Relaxed structures: Pd3AuBi6Sb2

Films of Pd3AuBi6Sb2 with (0001) faces were cut to different thicknesses. Each has the bulk's composition, and bare surfaces. Indices refer to the conventional cell of the ordered crystal (R-3). The in-plane lattice was held at the bulk's, and all atoms relaxed.

Pd3AuBi6Sb2 (R-3), relaxed in PBEsol:
{"group": "R-3", "cell": {"a": 9.338, "c": 11.95}, "sites": [["Au", "3b", 0, 0, 0.5], ["Bi", "18f", 0.0127, 0.2615, 0.6276], ["Pd", "9d", 0, 0.5, 0.5], ["Sb", "6c", 0, 0, 0.1242]]}

The (0001) surface of Pd3AuBi6Sb2 (R-3), 4.0 Å film, relaxed in r2SCAN:
12
Lattice="9.4442 0 0 -4.7221 8.179 0 0 0 16.0446" pbc="T T F"
Bi 2.289 1.322 7.083
Bi 7.155 1.322 7.083
Bi 4.722 5.536 7.083
Sb 0 5.453 7.202
Pd 0 2.726 8.022
Au 4.722 2.726 8.022
Pd -2.361 6.816 8.022
Pd 2.361 6.816 8.022
Sb 0 0 8.843
Bi -2.289 4.131 8.962
Bi 2.289 4.131 8.962
Bi 0 8.096 8.962

The (0001) surface of Pd3AuBi6Sb2 (R-3), 4.0 Å film, relaxed in PBEsol:
12
Lattice="9.3387 0 0 -4.6694 8.0876 0 0 0 16.0446" pbc="T T F"
Bi 2.27 1.31 7.067
Bi 7.069 1.31 7.067
Bi 4.669 5.467 7.067
Sb 0 5.392 7.199
Pd 0 2.696 8.022
Au 4.669 2.696 8.022
Pd -2.335 6.74 8.022
Pd 2.335 6.74 8.022
Sb 0 0 8.845
Bi -2.27 4.081 8.978
Bi 2.27 4.081 8.978
Bi 0 8.012 8.978

The (0001) surface of Pd3AuBi6Sb2 (R-3), 7.9 Å film, relaxed in r2SCAN:
24
Lattice="9.4442 0 0 -4.7221 8.179 0 0 0 20.0127" pbc="T T F"
Bi 2.224 1.288 6.891
Bi 7.217 1.282 6.891
Bi 4.725 5.609 6.891
Sb 0 5.453 7.233
Au 4.722 2.726 7.699
Pd -0.002 2.731 8.025
Pd -2.356 6.815 8.025
Pd 2.358 6.812 8.025
Sb 0 0 8.757
Bi 4.72 0.031 8.885
Bi 2.389 4.076 8.885
Bi 7.058 4.072 8.885
Bi 0.002 2.695 11.127
Bi -2.389 6.829 11.127
Bi 2.387 6.833 11.127
Sb 4.722 2.726 11.256
Pd -2.358 4.093 11.987
Pd 2.356 4.09 11.987
Pd 0.002 8.175 11.987
Au 0 0 12.314
Sb 0 5.453 12.779
Bi 2.498 1.439 13.121
Bi 6.949 1.444 13.121
Bi 4.719 5.296 13.121

The (0001) surface of Pd3AuBi6Sb2 (R-3), 7.9 Å film, relaxed in PBEsol:
24
Lattice="9.3387 0 0 -4.6694 8.0876 0 0 0 20.0127" pbc="T T F"
Bi 2.195 1.269 6.896
Bi 7.142 1.266 6.896
Bi 4.671 5.552 6.896
Sb 0 5.392 7.263
Au 4.669 2.696 7.689
Pd -0.001 2.702 8.052
Pd -2.329 6.738 8.052
Pd 2.33 6.736 8.052
Sb 0 0 8.85
Bi 4.669 0.057 8.95
Bi 2.384 4.016 8.95
Bi 6.955 4.015 8.95
Bi 0.001 2.639 11.063
Bi -2.384 6.768 11.063
Bi 2.384 6.769 11.063
Sb 4.669 2.696 11.163
Pd -2.33 4.047 11.96
Pd 2.329 4.046 11.96
Pd 0.001 8.082 11.96
Au 0 0 12.323
Sb 0 5.392 12.75
Bi 2.474 1.427 13.117
Bi 6.866 1.43 13.117
Bi 4.668 5.231 13.117

The (0001) surface of Pd3AuBi6Sb2 (R-3), 11.9 Å film, relaxed in r2SCAN:
36
Lattice="9.4442 0 0 -4.7221 8.179 0 0 0 23.9807" pbc="T T F"
Bi 2.579 1.197 6.654
Bi 7.118 1.635 6.654
Bi 4.47 5.347 6.654
Au 4.722 2.726 7.819
Sb 0 0 7.935
Pd -0.091 2.733 8.014
Pd 2.401 6.734 8.014
Pd -2.31 6.891 8.014
Sb 0 5.453 8.426
Bi 5.771 0.521 9.381
Bi 2.288 2.921 9.381
Bi 6.108 4.737 9.381
Bi 2.422 0.031 10.453
Bi 8.206 2.082 10.453
Bi 3.538 6.066 10.453
Sb 0 5.453 11.392
Au 0 0 11.99
Pd 4.722 0 11.99
Pd -2.361 4.089 11.99
Pd 2.361 4.089 11.99
Sb 4.722 2.726 12.589
Bi 1.184 2.113 13.528
Bi -3.484 6.097 13.528
Bi 2.3 8.148 13.528
Bi -1.386 3.442 14.599
Bi 2.434 5.258 14.599
Bi -1.049 7.658 14.599
Sb 4.722 2.726 15.554
Sb 0 0 16.046
Pd 7.032 1.288 15.967
Pd 2.322 1.445 15.967
Pd 4.813 5.446 15.967
Au 0 5.453 16.162
Bi 0.253 2.832 17.326
Bi -2.396 6.544 17.326
Bi 2.143 6.982 17.326

The (0001) surface of Pd3AuBi6Sb2 (R-3), 11.9 Å film, relaxed in PBEsol:
36
Lattice="9.3387 0 0 -4.6694 8.0876 0 0 0 23.9807" pbc="T T F"
Bi 2.481 1.219 6.685
Bi 7.043 1.539 6.685
Bi 4.485 5.33 6.685
Au 4.669 2.696 7.789
Pd -0.06 2.697 7.979
Pd 2.364 6.687 7.979
Pd -2.304 6.792 7.979
Sb 0 0 8.151
Sb 0 5.392 8.427
Bi 5.67 0.509 9.41
Bi 2.275 2.923 9.41
Bi 6.063 4.656 9.41
Bi -1.194 2.086 10.459
Bi 3.46 6.01 10.459
Bi -2.266 8.079 10.459
Sb 0 5.392 11.405
Au 0 0 11.99
Pd 4.669 0 11.99
Pd -2.335 4.044 11.99
Pd 2.335 4.044 11.99
Sb 4.669 2.696 12.575
Bi 6.935 0.009 13.522
Bi 1.209 2.077 13.522
Bi 5.864 6.002 13.522
Bi -1.394 3.432 14.57
Bi 2.394 5.164 14.57
Bi -1 7.579 14.57
Sb 4.669 2.696 15.554
Sb 0 0 15.83
Pd 6.973 1.296 16.001
Pd 2.305 1.401 16.001
Pd 4.73 5.391 16.001
Au 0 5.392 16.192
Bi 0.185 2.758 17.296
Bi -2.373 6.549 17.296
Bi 2.189 6.868 17.296
